Relaxed crystal structures

Tb2Mg3Co2 (Cmmm), relaxed in r2SCAN:
{"group": "Cmmm", "cell": {"a": 3.777, "b": 21.084, "c": 3.899}, "sites": [["Tb", "4i", 0, 0.1755, 0], ["Mg", "2a", 0, 0, 0], ["Mg", "4j", 0, 0.4201, 0.5], ["Co", "4j", 0, 0.2777, 0.5]]}

Hf4CoN2 (Cmcm), relaxed in r2SCAN:
{"group": "Cmcm", "cell": {"a": 3.227, "b": 10.876, "c": 11.48}, "sites": [["Hf", "4a", 0, 0, 0], ["Hf", "4c", 0, 0.4325, 0.25], ["Hf", "8f", 0, 0.2693, 0.6128], ["Co", "4c", 0, 0.1117, 0.25], ["N", "8f", 0, 0.3658, 0.0586]]}

Hf4Co (Cmcm), relaxed in r2SCAN:
{"group": "Cmcm", "cell": {"a": 3.259, "b": 10.651, "c": 11.494}, "sites": [["Hf", "4a", 0, 0, 0], ["Hf", "4c", 0, 0.4385, 0.25], ["Hf", "8f", 0, 0.2779, 0.6102], ["Co", "4c", 0, 0.1255, 0.25]]}

CrNi6Ga (P4/mmm), relaxed in r2SCAN:
{"group": "P4/mmm", "cell": {"a": 3.534, "c": 7.028}, "sites": [["Cr", "1a", 0, 0, 0], ["Ni", "1c", 0.5, 0.5, 0], ["Ni", "1d", 0.5, 0.5, 0.5], ["Ni", "4i", 0, 0.5, 0.2476], ["Ga", "1b", 0, 0, 0.5]]}
